Relaxed structures from a DFT study of a vacancy of Ti next to interstitial H in TiO2 (P42/mnm)

They can include metastable forms, forms that only their symmetry keeps from distorting, and reference structures, such as a clean host or a free molecule. Many lattices were held, and may come from another functional. Learned potentials proposed many of the starting structures, and made any amorphous part.

A supercell with the defect (1 H, 96 O and 47 Ti atoms, charge -3), relaxed in r2SCAN:
144
Lattice="0 9.1924 8.8595 9.1924 0 -8.8595 0 9.1924 -8.8595" pbc="T T T"
O 7.799 7.798 -14.773
Ti 6.937 6.935 -13.291
O 8.291 10.091 -13.287
O 7.8 7.8 -11.81
Ti 4.546 9.233 -11.76
O 5.995 10.604 -11.821
O 7.797 12.387 -11.811
O 8.282 5.509 -10.338
Ti 6.866 6.866 -10.33
O 5.509 8.281 -10.338
O 3.743 10.04 -10.335
O 8.284 10.09 -10.34
Ti 6.9 11.487 -10.337
O 5.503 12.893 -10.332
O 8.29 14.68 -10.335
O 7.789 3.191 -8.857
O 5.99 5.989 -8.862
O 3.191 7.789 -8.858
O 7.794 7.794 -8.864
Ti 4.56 9.243 -8.912
O 5.996 10.606 -8.853
O 7.799 12.386 -8.866
O 6.001 15.193 -8.851
Ti 9.131 18.321 -8.856
Ti 9.184 9.185 -8.846
O 1.359 10.556 -8.84
O 3.266 12.46 -8.697
Ti 2.359 11.55 -7.463
O 8.287 0.894 -7.38
Ti 6.901 2.308 -7.384
O 5.504 3.698 -7.392
O 3.699 5.504 -7.393
O 8.29 5.499 -7.369
Ti 2.311 6.898 -7.384
Ti 6.895 6.894 -7.374
O 0.896 8.289 -7.381
O 5.499 8.289 -7.369
O 3.696 10.089 -7.374
O 8.287 10.089 -7.391
Ti 6.892 11.511 -7.382
O 5.543 12.919 -7.358
O 8.29 14.684 -7.383
Ti 6.882 16.074 -7.384
O 5.995 1.405 -5.91
O 3.21 3.211 -5.93
O 7.805 3.186 -5.912
Ti 4.606 4.605 -5.89
Ti 9.177 4.611 -5.94
O 1.405 5.995 -5.911
O 5.996 5.996 -5.918
O 3.186 7.805 -5.912
O 7.794 7.795 -5.917
Ti 0.051 9.243 -5.909
Ti 4.613 9.175 -5.941
O 1.398 10.591 -5.887
O 5.984 10.604 -5.914
O 3.21 12.403 -5.892
O 7.805 12.377 -5.899
Ti 4.619 13.813 -5.905
Ti 9.178 13.801 -5.869
O 6.001 15.194 -5.897
O 5.536 3.718 -4.455
O 3.718 5.536 -4.456
O 8.252 10.067 -4.451
Ti 6.882 2.299 -4.433
O 8.299 5.495 -4.433
Ti 2.299 6.882 -4.433
Ti 6.918 6.919 -4.412
O 0.899 8.291 -4.427
O 5.494 8.3 -4.432
O 3.7 10.094 -4.424
Ti 2.313 11.508 -4.447
Ti 6.896 11.469 -4.431
O 0.901 12.893 -4.423
O 5.501 12.893 -4.425
O 3.7 14.694 -4.425
O 8.293 14.697 -4.445
O 5.505 17.485 -4.445
Ti 2.292 2.291 -4.269
O 3.266 3.265 -3.097
O 1.412 5.994 -2.961
O 6 6.001 -2.971
O 3.195 7.798 -2.952
O 7.779 7.78 -2.954
Ti 0.004 9.196 -2.957
Ti 4.584 9.197 -2.964
O 7.792 12.375 -2.96
Ti 0.001 13.779 -2.962
Ti 4.592 13.784 -2.961
O 5.995 15.186 -2.959
O 3.182 16.984 -2.96
Ti 0.042 4.546 -2.9
Ti 4.532 4.532 -2.941
O 1.396 10.589 -2.949
O 5.991 10.591 -2.948
O 3.201 12.394 -2.948
O 1.399 15.183 -2.948
O 0.847 3.742 -1.475
O 3.7 5.503 -1.473
Ti 2.295 6.901 -1.478
Ti 6.847 6.85 -1.509
O 0.898 8.285 -1.48
O 5.487 8.29 -1.476
O 3.697 10.092 -1.476
O 8.283 10.083 -1.468
Ti 6.894 11.495 -1.477
O 0.898 12.89 -1.476
O 5.501 12.888 -1.476
O 3.696 14.693 -1.477
Ti 2.303 16.085 -1.477
O 0.89 17.473 -1.469
Ti 2.274 11.469 -1.45
H 1.626 1.662 -0.872
Ti 0.051 4.561 -0.05
Ti 4.559 4.56 -0.013
O 1.414 5.997 0.006
O 3.194 7.8 -0.007
O 7.783 7.784 0.002
Ti 4.596 9.203 0.013
O 1.392 10.585 -0.011
O 5.997 10.589 -0.002
O 3.2 12.393 -0.007
Ti 0.01 13.788 0.013
Ti 4.573 13.763 0.006
O 1.397 15.189 -0.001
O 0.897 3.698 1.486
O 3.727 5.543 1.501
Ti 2.318 6.893 1.478
O 0.896 8.287 1.469
O 5.492 8.29 1.477
O 3.7 10.091 1.471
O 0.898 12.893 1.472
Ti 2.309 11.501 1.561
O 1.412 5.985 2.946
O 1.387 10.579 2.935
O 3.185 7.806 2.96
Ti 0.016 9.21 2.958
Ti 4.61 9.177 2.99
Ti 2.276 6.897 4.429
O 0.874 8.252 4.409
O 3.699 10.087 4.421
O 0.894 12.891 4.421
O 1.328 10.521 5.8
Ti 0.048 9.24 5.921
